Relaxed structures: amorphous SiO2/HfO2 with an oxide layer of 75% Nb and 25% In

Each slab has the added oxide between SiO2 below and HfO2 above. Learned potentials melted, quenched and relaxed it. DFT then relaxed only its middle, for up to 12 steps.

A slab (Hf24In2Nb6O114Si24), relaxed in r2SCAN:
170
Lattice="10.5 0 0 0 10.5 0 0 0 29" pbc="T T F"
O 8.543 4.627 5.041
O 1.223 1.496 5.072
O 0.797 4.043 5.065
O 10.306 6.548 5.063
O 5.775 4.204 5.302
O 3.434 2.932 5.356
O 0.224 9.252 5.401
Si 10.056 5 5.545
Si 1.808 2.898 5.681
Si 1.114 0.074 5.853
Si 7.151 4.893 5.865
O 6.842 6.506 5.897
O 2.092 7.518 5.893
Si 0.482 7.724 5.945
O 2.669 10.062 5.906
O 4.549 8.046 6.203
Si 4.738 3.371 6.259
Si 3.081 8.616 6.541
Si 5.918 7.465 6.834
O 5.706 2.26 7.029
O 0.391 0.531 7.221
O 10.038 4.964 7.176
O 1.788 3.089 7.318
O 7.397 4.171 7.312
O 6.677 8.809 7.316
O 8.363 1.619 7.406
O 4.088 4.281 7.455
O 0.072 7.45 7.52
Si 7.131 2.637 7.796
Si 9.507 0.617 8.029
O 5.611 6.534 8.126
O 2.691 8.867 8.106
O 8.942 9.605 8.133
Si 2.647 4.184 8.191
O 1.87 5.605 8.18
Si 0.286 5.98 8.201
Si 7.537 9.067 8.661
O 4.405 0.406 9.121
O 6.622 2.245 9.29
O 7.656 7.674 9.434
Si 3.294 9.713 9.389
O 9.83 0.973 9.532
Si 6.562 6.482 9.543
O 6.842 10.152 9.639
O 2.773 3.65 9.713
O 10.107 5.91 9.662
Si 5.835 0.897 9.793
O 7.516 5.204 9.882
O 9.482 3.442 10.026
O 4.054 8.567 10.211
O 2.116 10.36 10.318
Si 9.035 4.949 10.428
Si 9.724 2.013 10.711
O 3.27 5.982 10.694
O 5.684 6.737 10.883
Si 3.132 4.425 11.101
Si 4.162 7.255 11.13
O 5.596 1.258 11.36
O 0.622 1.815 11.479
Si 1.85 0.799 11.628
O 8.477 1.642 11.677
O 4.533 3.765 11.682
O 3.138 1.678 11.963
O 9.17 5.026 12.038
Si 4.612 2.231 12.182
O 1.97 4.29 12.21
O 3.646 7.732 12.59
O 1.685 10.394 12.989
Si 8.344 1.562 13.282
O 7.233 0.478 13.779
O 9.785 0.986 13.772
O 5.056 2.004 13.771
O 8.001 3.04 13.858
Nb 9.183 4.586 13.924
Hf 2.942 9.027 13.859
O 4.681 9.925 13.886
O 0.115 3.473 14.042
O 3.615 5.33 14.011
O 7.731 6.086 14.011
Nb 1.927 4.555 14.112
O 0.413 5.952 14.189
Si 5.724 0.559 14.312
O 0.646 8.739 14.465
O 2.445 2.937 14.922
Nb 0.409 10.498 14.883
O 2.74 7.816 15.421
In 4.324 6.454 15.561
O 2.133 0.214 15.734
Nb 7.612 6.688 15.71
O 6.024 7.686 15.656
Hf 0.741 7.103 15.835
O 5.56 0.691 15.939
In 3.806 1.955 15.901
O 8.931 4.923 15.965
O 9.193 7.598 15.954
O 2.029 5.394 16.08
O 5.854 5.051 16.213
O 9.535 10.337 16.155
O 0.855 8.648 17.476
O 4.013 3.66 17.642
O 7.485 9.053 17.75
O 3.818 1.026 17.765
O 7.607 0.989 17.79
O 0.49 3.654 17.774
O 0.384 6.183 17.765
O 4.025 6.213 17.789
O 7.474 6.25 17.806
O 4.016 9.026 17.753
O 7.394 3.766 17.898
O 0.434 0.739 18.007
Hf 9.251 4.802 17.999
Hf 2.206 4.858 18.005
Hf 2.223 10.079 18.039
Hf 5.728 10.144 17.95
Nb 9.09 10.256 18.016
Nb 5.748 4.829 18.054
Hf 0.493 2.271 19.304
Hf 3.925 2.291 19.334
Hf 7.459 2.311 19.328
Hf 0.54 7.534 19.268
Hf 4.013 7.591 19.279
Hf 7.53 7.589 19.293
O 9.344 8.745 19.305
O 2.251 3.396 19.526
O 5.651 3.402 19.538
O 9.226 3.359 19.525
O 5.767 8.654 19.48
O 5.712 0.841 19.64
O 2.251 8.686 19.58
O 9.161 0.84 19.736
O 2.203 6.131 19.676
O 5.758 6.093 19.681
O 9.226 6.17 19.725
O 2.263 0.855 19.757
O 0.47 2.008 21.401
O 3.977 2.005 21.396
O 7.482 2.005 21.396
O 0.48 7.26 21.41
O 3.986 7.259 21.401
O 7.481 7.258 21.405
O 0.478 4.734 21.599
O 3.981 4.731 21.587
O 7.48 4.73 21.596
O 0.476 9.98 21.602
O 3.977 9.979 21.595
O 7.48 9.977 21.597
Hf 2.227 0.597 21.884
Hf 5.729 0.593 21.878
Hf 9.226 0.597 21.885
Hf 5.731 5.849 21.884
Hf 9.228 5.85 21.891
Hf 2.231 5.85 21.885
Hf 0.477 3.262 22.985
Hf 3.979 3.262 22.977
Hf 7.477 3.257 22.982
Hf 0.478 8.513 22.995
Hf 3.979 8.511 22.988
Hf 7.478 8.51 22.991
O 5.729 1.966 23.347
O 2.226 1.97 23.352
O 9.224 1.967 23.358
O 2.232 4.41 23.407
O 5.726 4.407 23.408
O 9.226 4.409 23.415
O 2.237 7.218 23.36
O 5.73 7.215 23.361
O 9.227 7.217 23.367
O 2.228 9.661 23.415
O 5.728 9.659 23.411
O 9.226 9.661 23.419

A slab (Hf24In2Nb6O114Si24), relaxed in r2SCAN:
170
Lattice="10.5 0 0 0 10.5 0 0 0 30" pbc="T T F"
O 4.267 8.167 5.422
O 5.078 5.465 5.476
O 4.216 2.88 5.55
O 3.462 0.288 5.665
O 1.594 2.156 5.944
O 9.48 2.924 5.862
O 6.843 3.628 5.915
Si 5.203 6.975 6.101
O 1.657 8.867 6.061
Si 3.172 1.799 6.221
Si 5.261 3.991 6.176
O 6.788 7.422 6.204
Si 3.259 9.254 6.172
O 10.28 0.239 6.297
O 8.656 5.58 6.385
O 9.494 8.159 6.433
Si 0.085 1.847 6.493
Si 8.335 3.964 6.489
Si 0.212 9.227 6.785
Si 8.275 7.118 6.865
O 4.516 6.729 7.541
O 3.715 9.208 7.743
O 3.427 1.845 7.832
O 4.916 3.97 7.788
O 0.013 2.103 8.095
O 8.313 3.641 8.07
O 0.502 9.185 8.403
O 8.092 7.309 8.486
Si 3.869 7.798 8.54
Si 4.4 2.756 8.761
Si 9.313 2.744 8.963
O 2.362 7.375 8.968
O 5.733 1.923 9.156
Si 1.059 8.159 9.487
O 8.295 1.734 9.764
O 10.394 7.07 9.768
O 4.675 7.972 9.921
Si 8.794 7.23 9.969
O 3.667 3.156 10.125
O 10.088 3.582 10.147
Si 6.849 2.332 10.241
O 6.911 3.945 10.186
O 1.355 9.152 10.721
O 8.278 5.984 10.844
O 8.477 8.494 10.945
O 5.596 5.905 11.164
Si 6.993 5.126 11.256
Si 4.622 7.164 11.328
O 1.627 2.517 11.544
Si 3.232 2.484 11.535
Si 0.424 3.594 11.527
O 3.132 6.668 11.679
O 3.604 0.918 11.805
O 6.381 2.037 11.761
O 1.115 5.016 11.828
Si 0.946 9.033 12.274
O 0.732 7.463 12.545
O 5.201 8.105 12.475
Si 8.603 8.957 12.508
Si 1.826 6.267 12.558
O 10.025 9.762 12.618
O 4.037 3.329 12.687
O 10.001 3.155 12.81
O 7.093 4.499 12.761
O 7.228 9.753 12.866
O 2.222 9.527 13.113
Si 3.301 0.209 13.242
Nb 5.845 3.124 13.292
Si 5.888 9.08 13.542
O 8.686 7.782 13.67
O 4.708 10.163 13.889
O 2.257 6.096 14.092
O 2.683 1.278 14.271
O 6.226 1.751 14.358
O 10.386 5.408 14.544
Nb 10.021 3.644 14.64
O 6.333 8.314 14.886
O 5.353 4.198 15.118
O 8.341 3.536 15.266
Nb 8.133 7.802 15.495
O 0.719 2.7 15.825
Nb 1.361 6.102 15.833
In 5.233 1.049 16.045
Nb 2.099 1.031 16.14
O 7.576 6.111 16.116
O 8.443 9.546 16.102
O 0.783 10.28 16.059
Si 4.173 4.104 16.273
O 2.87 5.04 16.303
O 3.752 2.559 16.368
O 1.863 7.698 16.455
O 3.512 10.387 16.517
O 9.868 7.356 16.645
Hf 7.025 4.226 16.704
O 6.79 2.205 16.957
O 0.188 4.981 17.082
O 6.067 10.097 17.289
Hf 7.904 0.513 17.501
O 5.104 4.669 17.538
Hf 0.413 8.93 17.554
O 1.799 1.536 18.036
O 9.288 2.074 17.987
Hf 0.387 3.091 18.026
In 4.391 9.379 18.36
O 9.576 10.132 18.45
O 7.936 4.589 18.456
Hf 9.461 6.127 18.519
O 8.038 7.533 18.635
O 2.12 9.455 18.662
O 2.676 4.229 18.91
O 3.649 7.45 18.899
Hf 4.172 5.589 19.222
O 0.443 7.441 19.164
O 4.137 0.744 19.398
O 7.412 0.741 19.432
O 10.491 4.564 19.542
Nb 2.177 0.767 20.046
O 0.63 2.171 20.061
O 5.77 9.177 20.089
Hf 9.414 0.738 20.212
O 5.866 5.799 20.183
Hf 2.061 8.002 20.263
O 5.838 2.837 20.414
Hf 7.303 4.195 20.417
Hf 7.25 7.879 20.385
Hf 1.647 4.047 20.543
O 0.678 10.163 20.521
Hf 5.803 0.876 20.565
O 2.792 5.991 20.839
O 8.411 6.02 20.849
O 8.554 2.572 20.943
O 2.926 2.429 20.952
O 8.491 9.454 20.956
O 3.094 9.592 20.971
O 1.868 0.785 22.54
O 7.118 0.782 22.54
O 1.868 4.283 22.541
O 7.116 4.285 22.541
O 1.868 7.785 22.539
O 7.119 7.78 22.539
O 4.396 0.785 22.741
O 9.648 0.781 22.739
O 4.396 4.287 22.74
O 9.646 4.279 22.741
O 4.397 7.785 22.738
O 9.647 7.782 22.737
Hf 3.286 2.535 23.024
Hf 8.535 2.53 23.026
Hf 3.285 6.036 23.025
Hf 8.536 6.031 23.024
Hf 3.285 9.534 23.024
Hf 8.536 9.533 23.024
Hf 0.624 0.78 24.127
Hf 5.871 0.783 24.127
Hf 0.622 4.279 24.127
Hf 5.871 4.285 24.128
Hf 0.621 7.78 24.126
Hf 5.873 7.783 24.126
O 1.919 2.532 24.497
O 7.166 2.532 24.496
O 1.92 6.034 24.498
O 7.17 6.036 24.499
O 9.979 6.031 24.549
O 1.919 9.532 24.497
O 7.168 9.536 24.496
O 4.726 2.537 24.553
O 9.978 2.53 24.552
O 4.728 6.037 24.551
O 4.728 9.533 24.551
O 9.978 9.531 24.551

A slab (Hf24In2Nb6O114Si24), relaxed in r2SCAN:
170
Lattice="10.5 0 0 0 10.5 0 0 0 30" pbc="T T F"
O 6.141 0.869 5.4
O 4.824 8.987 5.521
O 6.362 3.542 5.627
O 5.346 5.989 5.579
O 8.602 1.873 5.687
O 3.577 0.885 6.021
Si 7.016 2.098 6.027
Si 4.957 0.007 6.129
O 0.947 1.643 6.161
O 10.083 3.88 6.15
O 9.335 6.486 6.211
Si 5.143 7.518 6.189
O 1.465 5.712 6.255
Si 9.977 2.309 6.496
Si 5.979 4.816 6.557
Si 10.425 5.354 6.707
O 6.708 7.78 6.669
Si 2.174 0.802 6.841
O 1.809 9.721 6.813
Si 7.979 6.825 7.087
O 3.753 7.246 7.052
O 7.331 5.355 7.276
Si 2.366 6.455 7.406
O 6.782 2.084 7.64
O 5.356 10.391 7.726
O 5.014 4.557 7.837
O 9.706 1.882 8.043
O 1.222 7.476 7.951
Si 1.21 9.049 8.161
O 10.347 5.186 8.322
O 2.41 1.189 8.437
O 8.545 7.534 8.407
O 10.334 9.829 8.436
Si 6.513 0.741 8.497
O 2.702 5.34 8.533
O 7.905 10.429 8.516
Si 9.359 0.531 8.877
Si 4.13 4.897 9.154
O 2.092 9.37 9.498
Si 2.467 0.406 9.858
Si 10.179 5.055 9.911
O 6.163 1.146 9.991
Si 8.409 7.312 9.979
O 3.995 3.605 10.165
O 4.564 6.128 10.159
O 8.733 5.739 10.313
O 9.423 1.064 10.425
O 10.356 3.527 10.42
O 6.956 7.842 10.475
O 0.797 6.023 10.596
O 3.832 0.28 10.682
O 1.45 1.278 10.728
O 9.513 8.258 10.695
Si 0.072 2.037 11.059
Si 5.271 0.709 11.249
Si 4.141 3.378 11.799
Si 4.337 6.271 11.784
Si 6.554 8.394 11.957
O 5.969 9.929 11.987
O 5.084 2.078 12.114
Si 1.187 6.231 12.144
O 2.773 6.634 12.189
Si 9.557 8.536 12.288
O 4.702 4.795 12.385
O 5.338 7.395 12.419
O 2.726 3.09 12.507
O 10.18 9.928 12.634
O 0.235 2.28 12.692
O 7.977 8.319 12.798
O 0.827 4.839 12.851
O 0.097 7.306 12.886
Si 1.34 3.375 13.3
O 2.341 0.209 14.44
In 0.266 0.274 14.384
O 9.134 1.387 14.925
O 1.448 3.281 14.887
O 8.677 6.007 14.903
O 1.306 6.078 15.09
Nb 10.282 7.059 15.24
O 10.422 8.857 15.292
Nb 3.786 0.118 15.581
O 4.798 1.801 15.596
O 4.936 4.863 15.725
O 4.515 8.869 15.675
In 4.776 6.927 16.415
O 7.222 3.552 16.452
Hf 1.472 4.559 16.505
Nb 8.659 1.942 16.596
O 9.816 3.827 16.593
Nb 8.281 5.109 16.552
Nb 4.85 3.365 16.738
O 2.938 6.128 17.046
O 6.817 6.346 17.012
O 10.01 6.404 17.04
O 2.978 0.41 17.13
O 7.17 0.937 17.059
O 3.046 3.396 17.058
O 10.119 0.946 17.318
O 5.045 2.285 18.624
O 1.271 4.84 18.628
O 4.993 4.839 18.609
O 8.369 4.972 18.648
O 4.864 7.415 18.73
O 8.529 2.277 18.826
O 4.931 10.256 18.886
O 1.37 2.111 18.997
O 1.377 7.358 18.982
O 8.397 7.43 19.026
O 1.322 10.175 18.957
O 8.518 10.286 19.028
Hf 3.107 0.799 19.147
Hf 6.688 0.83 19.08
Hf 3.095 6.142 19.057
Hf 6.645 6.192 19.138
Hf 10.132 6.229 19.176
Nb 10.228 0.807 19.254
Hf 1.39 3.537 20.346
Hf 4.935 3.518 20.294
Hf 8.398 3.549 20.352
O 3.143 4.633 20.436
Hf 1.422 8.749 20.43
Hf 4.907 8.792 20.352
Hf 8.409 8.828 20.442
O 6.672 4.681 20.549
O 10.128 4.676 20.547
O 3.155 9.898 20.62
O 6.655 9.891 20.613
O 6.657 2.141 20.746
O 10.193 9.929 20.733
O 3.281 2.139 20.762
O 10.12 2.114 20.818
O 3.21 7.379 20.798
O 6.554 7.385 20.816
O 10.171 7.402 20.868
O 1.414 3.276 22.497
O 4.908 3.278 22.495
O 8.416 3.275 22.494
O 1.413 8.525 22.492
O 4.908 8.528 22.492
O 8.416 8.526 22.489
O 1.417 0.749 22.686
O 4.916 0.753 22.686
O 8.417 0.751 22.688
O 1.419 5.998 22.688
O 4.915 6.001 22.687
O 8.418 5.999 22.681
Hf 3.166 1.87 22.979
Hf 6.667 1.868 22.978
Hf 10.168 1.867 22.979
Hf 3.166 7.119 22.978
Hf 6.668 7.117 22.973
Hf 10.168 7.117 22.975
Hf 1.417 4.532 24.081
Hf 4.916 4.535 24.078
Hf 8.418 4.534 24.074
Hf 1.416 9.781 24.077
Hf 4.915 9.784 24.076
Hf 8.417 9.78 24.075
O 6.665 3.243 24.446
O 10.167 3.24 24.45
O 3.164 8.492 24.447
O 6.666 8.491 24.441
O 10.166 8.489 24.444
O 3.167 0.434 24.506
O 6.666 0.432 24.505
O 10.167 0.43 24.506
O 3.165 3.242 24.451
O 3.169 5.685 24.508
O 6.669 5.683 24.502
O 10.165 5.683 24.504

A slab (Hf24In2Nb6O114Si24), relaxed in r2SCAN:
170
Lattice="10.5 0 0 0 10.5 0 0 0 30" pbc="T T F"
O 1.266 4.502 5.435
O 0.423 7.21 5.544
O 9.204 5.132 5.612
O 2.024 1.841 5.761
O 6.231 4.824 5.8
O 1.295 9.807 5.828
O 7.524 7.031 5.869
O 6.347 9.361 5.95
Si 0.225 5.643 6
O 9.134 9.117 5.983
O 3.734 3.728 6.144
Si 7.704 5.474 6.206
Si 2.143 3.384 6.264
Si 0.193 8.676 6.268
Si 7.675 8.526 6.43
O 3.873 10.435 6.352
Si 2.305 0.413 6.494
Si 4.957 4.532 6.828
Si 5.14 9.681 7.025
O 4.251 5.845 7.467
O 0.579 5.734 7.593
O 1.551 3.405 7.806
O 7.866 5.01 7.755
O 4.654 8.32 7.764
O 0.396 8.59 7.86
O 5.615 3.677 8.045
O 2.048 0.667 8.078
O 7.579 8.41 8.056
O 5.914 10.472 8.227
O 7.849 2.363 8.494
Si 7.139 3.821 8.574
Si 4.088 7.032 8.554
Si 1.022 4.642 8.718
O 2.556 7.418 8.905
Si 7.001 9.549 9.05
O 10.377 1.233 9.056
Si 1.189 8.236 9.208
Si 1.325 0.639 9.487
Si 8.834 1.488 9.491
O 8.154 0.024 9.618
O 10.165 4.73 9.683
O 2.115 4.855 9.898
O 4.728 6.444 9.93
O 0.04 7.394 9.928
O 1.312 9.609 10.036
O 7.13 4.141 10.138
O 6.156 8.93 10.303
O 2.205 1.404 10.627
Si 9.992 6.091 10.624
O 9.079 2.204 10.901
O 8.439 6.244 10.976
O 3.769 9.89 11.362
Si 1.795 4.898 11.523
Si 7.538 4.962 11.451
Si 4.698 6.163 11.55
Si 5.196 9.12 11.607
Si 3.09 0.805 11.876
O 0.885 3.574 11.946
O 0.597 6.005 11.88
O 3.299 5.369 12.029
O 6.065 5.383 12.018
Si 9.809 2.994 12.111
O 4.801 7.654 12.199
O 4.45 1.672 12.289
O 8.636 4.14 12.384
O 6.016 10.046 12.669
O 2.141 0.783 13.209
O 10 1.859 13.237
Si 5.436 0.891 13.367
O 8.202 7.321 13.443
O 0.3 9.015 13.551
Nb 0.178 0.264 14.082
O 6.645 1.724 14.058
In 10.288 7.106 14.27
O 4.449 0.524 14.586
O 5.767 5.805 14.764
O 1.406 5.882 14.838
O 8.908 5.479 15.026
Nb 7.364 6.959 14.989
O 9.163 0.133 15.152
Nb 2.931 1.424 15.339
O 2.678 3.299 15.42
O 1.234 0.59 15.615
Si 6.753 2.1 15.649
O 6.626 8.539 15.682
O 8 3.076 15.925
O 9.104 7.934 15.862
O 5.457 3.098 15.957
O 0.233 3.47 16.262
Nb 1.722 4.818 16.307
Nb 5.356 4.938 16.386
Hf 8.159 9.565 16.453
Nb 9.16 4.434 16.568
O 3.639 5.669 16.633
O 6.903 0.855 16.675
O 7.054 5.828 16.849
O 3.501 1.019 16.949
O 0.109 5.79 16.998
O 2.062 4.777 18.387
O 8.66 9.996 18.389
O 8.645 4.669 18.474
O 5.341 4.822 18.47
O 1.909 7.402 18.626
O 5.32 7.352 18.631
O 8.847 2.023 18.677
O 1.758 2.178 18.675
O 5.283 2.169 18.69
O 8.715 7.351 18.683
O 1.751 10.201 18.738
O 5.297 10.178 18.736
Hf 6.953 1.013 18.939
Hf 3.562 6.297 18.927
Hf 0.126 1.037 19.048
Hf 3.542 0.984 19.006
Hf 7.048 6.272 18.992
In 0.08 6.379 18.974
Hf 1.818 3.618 20.125
Hf 8.815 3.503 20.18
Hf 5.292 3.569 20.162
Hf 1.834 8.818 20.172
Hf 5.294 8.821 20.184
Hf 8.767 8.825 20.178
O 3.536 2.491 20.446
O 7.046 2.474 20.413
O 3.578 7.71 20.436
O 0.082 2.467 20.485
O 0.061 4.956 20.518
O 3.568 5.027 20.544
O 7.027 7.732 20.472
O 0.049 7.849 20.475
O 7.046 4.994 20.577
O 3.542 10.232 20.648
O 7.124 10.282 20.588
O 10.394 10.323 20.603
O 1.797 3.88 22.279
O 5.3 3.871 22.282
O 8.796 3.875 22.279
O 1.792 9.126 22.279
O 5.298 9.122 22.284
O 8.788 9.125 22.282
O 1.797 1.15 22.481
O 5.297 1.147 22.488
O 8.795 1.15 22.483
O 1.795 6.402 22.465
O 5.294 6.396 22.473
O 8.792 6.399 22.469
Hf 0.044 0.036 22.768
Hf 3.545 0.036 22.775
Hf 7.046 0.033 22.776
Hf 0.043 5.285 22.757
Hf 3.542 5.283 22.763
Hf 7.044 5.28 22.763
Hf 1.797 2.622 23.865
Hf 5.298 2.618 23.869
Hf 8.799 2.621 23.867
Hf 1.793 7.866 23.858
Hf 5.295 7.863 23.863
Hf 8.793 7.864 23.861
O 0.046 3.91 24.23
O 3.544 3.909 24.235
O 7.049 3.908 24.237
O 0.04 9.155 24.233
O 3.539 9.154 24.237
O 7.042 9.152 24.242
O 0.048 1.47 24.296
O 3.546 1.469 24.301
O 7.048 1.467 24.304
O 0.045 6.714 24.285
O 3.541 6.714 24.289
O 7.043 6.712 24.289

A slab (Hf24In2Nb6O114Si24), relaxed in r2SCAN:
170
Lattice="10.5 0 0 0 10.5 0 0 0 30" pbc="T T F"
O 4.432 2.27 5.357
O 1.666 3.479 5.474
O 6.175 0.134 5.642
O 9.395 3.806 5.701
O 7.003 2.709 5.775
O 8.606 9.774 6.026
Si 5.783 1.675 6.084
Si 3.135 2.977 6.09
O 7.207 5.324 6.317
O 6.801 7.912 6.299
O 0.163 8.031 6.349
Si 0.353 3.848 6.425
Si 7.929 3.869 6.428
Si 7.053 9.508 6.468
O 0.58 0.2 6.582
O 3.737 4.37 6.655
O 2.503 6.864 6.802
Si 10.016 9.482 6.765
O 0.433 5.36 7.042
O 2.725 1.775 7.095
Si 6.63 6.561 7.204
Si 0.928 6.899 7.255
Si 3.577 5.791 7.401
O 5.041 6.431 7.493
Si 1.262 1.297 7.585
O 0.365 2.667 7.572
O 5.627 1.62 7.718
O 8.175 3.65 8.014
O 6.676 9.743 8.041
O 9.646 9.429 8.334
O 7.392 6.573 8.649
Si 6.426 0.661 8.776
O 2.892 5.455 8.832
O 0.65 7.372 8.81
O 1.536 0.612 9.014
O 7.923 1.244 9.039
Si 8.083 2.838 9.396
Si 10.141 8.464 9.524
O 5.662 0.375 10.145
O 5.086 5.102 10.2
Si 7.56 6.985 10.2
O 6.744 3.206 10.262
O 9.328 3.28 10.335
Si 3.528 5.462 10.305
O 8.98 7.73 10.338
Si 1.58 10.417 10.489
O 0.258 9.507 10.593
O 3.375 6.948 10.827
O 7.668 5.51 10.898
O 6.364 7.763 10.886
O 2.756 9.371 10.937
Si 6.359 4.583 11.009
O 2.845 4.418 11.32
O 1.703 1.045 11.639
Si 5.593 0.64 11.729
Si 9.728 3.884 11.775
Si 2.723 8.002 11.844
O 4.271 1.547 11.925
O 9.963 5.489 12.01
O 0.664 3.281 12.091
O 6.867 1.549 12.235
O 1.189 7.554 12.225
Si 1.994 3.994 12.615
O 6.028 4.656 12.601
Si 2.884 1.37 12.693
In 5.6 7.991 12.744
O 5.599 9.977 12.771
O 8.76 3.26 12.949
Si 0.468 6.329 12.971
O 3.615 7.953 13.17
O 2.706 2.812 13.45
O 1.6 5.283 13.523
Nb 7.662 2.012 13.837
O 2.864 0.239 13.871
O 7.222 7.658 14.011
Si 6.245 4.693 14.204
O 10.098 6.907 14.232
O 8.103 0.294 14.387
O 6.115 3.043 14.54
O 7.723 5.143 14.815
O 5.138 5.624 14.862
O 0.349 0.665 15.014
Nb 8.504 7.202 15.162
Nb 2.18 0.238 15.623
O 8.63 2.317 15.682
Nb 9.311 0.362 15.988
O 8.888 8.874 16.123
O 2.659 1.852 16.253
O 3.537 4.292 16.405
O 5.517 0.784 16.528
O 5.468 7.793 16.514
Hf 4.943 2.688 16.593
Nb 4.404 6.23 16.644
O 3.294 9.567 16.587
Hf 8.371 4.133 16.656
O 2.708 6.969 16.807
O 8.623 6.307 16.909
O 6.477 3.79 16.994
O 0.11 4.253 16.956
O 0.919 9.783 17.001
Hf 1.942 3.536 17.407
Hf 5.269 9.587 17.534
O 9.407 0.831 17.761
Nb 2.034 8.488 17.961
O 0.468 7.367 18.284
O 7.122 9.305 18.332
O 4.132 2.585 18.372
O 4.826 5.755 18.362
In 8.835 8.081 18.375
O 8.54 4.208 18.611
O 3.909 8.443 18.74
O 1.292 2.152 18.781
Hf 10.324 5.385 18.754
O 1.74 4.723 18.988
O 5.062 0.066 19.436
Hf 0.253 0.421 19.362
O 1.75 9.531 19.536
O 8.874 6.506 19.776
O 9.239 9.627 19.825
Hf 4.692 2.148 20.221
O 6.047 3.816 20.22
Hf 4.622 5.384 20.345
Hf 7.269 10.14 20.257
O 10.168 4.35 20.511
Hf 7.845 4.824 20.462
Hf 1.384 3.201 20.593
O 3.369 3.835 20.712
Hf 4.246 8.984 20.699
O 2.942 1.397 20.933
O 6.56 1.374 20.928
O 10.345 1.586 20.86
O 6.44 6.201 20.907
O 3.43 7.02 20.859
O 6.157 8.731 20.918
O 1.234 5.222 22.524
O 4.733 5.224 22.522
O 8.243 5.223 22.524
O 1.235 10.472 22.523
O 4.737 10.476 22.523
O 8.243 10.472 22.524
O 1.235 2.5 22.719
O 4.731 2.503 22.716
O 8.232 2.5 22.721
O 1.231 7.75 22.723
O 8.229 7.749 22.722
O 4.731 7.752 22.72
Hf 2.982 1.388 23.007
Hf 6.481 1.39 23.008
Hf 9.983 1.387 23.007
Hf 2.98 6.639 23.009
Hf 6.479 6.639 23.01
Hf 9.98 6.637 23.01
Hf 1.234 3.973 24.108
Hf 4.732 3.974 24.107
Hf 8.235 3.974 24.108
Hf 1.232 9.224 24.109
Hf 4.732 9.225 24.108
Hf 8.232 9.223 24.109
O 2.982 0.019 24.48
O 6.484 0.019 24.478
O 9.984 0.017 24.481
O 2.984 2.828 24.533
O 6.48 2.829 24.532
O 9.984 2.827 24.531
O 2.982 5.27 24.481
O 6.483 5.268 24.479
O 9.985 5.268 24.483
O 2.982 8.079 24.534
O 6.478 8.078 24.536
O 9.979 8.077 24.533
